Relaxed surfaces of CdS3Pb2 (P-3m1)

Miller indices refer to the conventional cell with roughly a = 4.1 Å, c = 9.9 Å. A slab's termination, or an adsorbate's site, needn't be the most stable one. Unless it was free, the lattice is the bulk crystal's, which may come from another functional.

A (01-12) slab (5 Cd, 10 Pb and 15 S atoms), relaxed in r2SCAN:
30
Lattice="4.0972 0 0 0 12.3135 0 0 0 26.275" pbc="T T F"
Pb 2.049 6.184 7.19
S 0 4.15 7.336
S 0 8.595 7.264
Pb 2.049 1.893 7.358
Cd 2.049 10.271 7.635
S 0 12.154 7.608
S 2.049 6.238 9.909
S 2.049 1.979 10.092
Pb 0 4.078 10.115
Pb 0 8.325 10.074
Cd 0 0.041 10.251
S 2.049 10.482 10.348
S 0 0.261 12.916
Cd 2.049 2.045 13.138
S 0 8.202 13.138
Pb 2.049 10.307 13.125
Pb 2.049 6.096 13.15
S 0 3.829 13.359
S 2.049 5.922 15.927
Cd 0 4.049 16.024
Pb 0 0.012 16.16
S 2.049 2.111 16.183
Pb 0 8.079 16.201
S 2.049 10.166 16.366
Cd 2.049 6.132 18.64
S 0 4.249 18.667
Pb 2.049 2.197 18.917
S 0 12.253 18.939
S 0 7.809 19.011
Pb 2.049 10.219 19.085

A (01-13) slab (10 Cd, 20 Pb and 30 S atoms), relaxed in r2SCAN with the first 24 atoms held:
60
Lattice="8.1944 0 0 -2.0486 14.6483 0 0 0 26.6077" pbc="T T F"
S 2.049 11.192 11.111
S 6.146 11.192 11.111
Pb 0 9.113 11.589
Pb 4.097 9.113 11.589
S 2.049 7.016 12.085
S 6.146 7.016 12.085
Cd 0 5.157 12.33
Cd 4.097 5.157 12.33
S 2.049 3.298 12.575
S 6.146 3.298 12.575
Pb 0 1.201 13.071
Pb 4.097 1.201 13.071
S 0 13.77 13.549
S 4.097 13.77 13.549
Pb 2.049 11.691 14.026
Pb 6.146 11.691 14.026
S 0 9.595 14.523
S 4.097 9.595 14.523
Cd 2.049 7.736 14.767
Cd 6.146 7.736 14.767
S 0 5.877 15.012
S 4.097 5.877 15.012
Pb 2.049 3.78 15.508
Pb 6.146 3.78 15.508
S 2.036 1.71 7.314
S 4.086 13.559 7.527
Cd 0.19 0.051 7.675
Cd 3.893 0.067 7.685
S -0.025 12.676 7.882
Pb 2.027 10.591 8.366
Pb 6.2 10.608 8.358
S 0.003 8.764 8.666
S 4.054 8.53 8.802
Pb 2.119 6.504 9.265
Pb 6.124 6.483 9.265
Cd 2.024 2.7 9.74
S -0.067 4.456 9.7
S 4.109 4.564 9.699
Cd 6.181 2.714 10.078
S -0.04 0.777 10.3
S 4.218 0.894 10.251
Pb 4.084 13.425 10.549
Pb -0.019 13.243 10.603
S 4.116 1.757 16.098
S 0.019 1.652 16.158
Pb -0.04 14.162 16.349
Pb 4.065 14.158 16.712
S 6.212 12.179 16.847
S 2.041 11.935 16.941
Cd 4.106 10.238 17.035
Cd -0.039 10.244 17.053
S 2.04 8.357 17.39
S 6.123 8.601 17.411
Pb 0.071 6.399 17.843
Pb 4.01 6.406 17.853
S 2.035 4.528 18.243
S 6.148 4.156 18.421
Pb 4.221 2.263 18.823
Pb -0.145 2.245 18.869
S 6.125 0.405 19.284

A (01-11) slab (10 Cd, 20 Pb and 30 S atoms), relaxed in r2SCAN with the first 30 atoms held:
60
Lattice="8.1944 0 0 -2.0486 10.6701 0 0 0 31.1517" pbc="T T F"
S 0 7.105 11.598
S 4.097 7.105 11.598
Pb 2.049 9.173 12.123
Pb 6.146 9.173 12.123
S 2.049 0.594 12.639
S 6.146 0.594 12.639
Cd 0 2.36 13.271
Cd 4.097 2.36 13.271
S 2.049 4.125 13.903
S 6.146 4.125 13.903
Pb 0 6.217 14.419
Pb 4.097 6.217 14.419
S 2.049 8.285 14.944
S 6.146 8.285 14.944
Pb 0 10.353 15.469
Pb 4.097 10.353 15.469
S 0 1.774 15.986
S 4.097 1.774 15.986
Cd 2.049 3.54 16.617
Cd 6.146 3.54 16.617
S 0 5.305 17.249
S 4.097 5.305 17.249
Pb 2.049 7.397 17.766
Pb 6.146 7.397 17.766
S 0 9.465 18.291
S 4.097 9.465 18.291
Pb 0 0.863 18.816
Pb 4.097 0.863 18.816
S 2.049 2.954 19.332
S 6.146 2.954 19.332
S 2.056 1.821 7.403
Pb 0.127 3.636 7.712
Pb 3.94 3.643 7.76
S 2.025 5.572 8.2
S 6.192 6.02 8.346
Pb -0.086 7.841 8.849
Pb 4.18 7.902 8.85
S 6.128 9.891 9.367
S 2.203 10.114 9.431
Cd 2.114 0.99 9.846
Cd 6.168 1.013 10.091
S -0.103 2.841 10.36
S 4.106 3.008 10.462
Pb 2.072 5.002 11.016
Pb 6.162 4.995 10.957
Cd 4.082 4.765 19.866
Cd 0.025 4.817 20.026
S 2.099 6.583 20.449
S 6.146 6.656 20.479
Pb -0.047 8.729 21.01
Pb 4.103 8.598 21.373
S 4.07 0.18 21.633
S -1.998 10.645 21.556
Pb 2.037 2.04 22.036
Pb 6.117 2.031 22.013
S 4.13 3.954 22.387
S 0.013 4.617 22.761
Cd 2.283 5.785 22.989
Cd 5.94 5.778 23.006
S 4.111 7.275 23.87
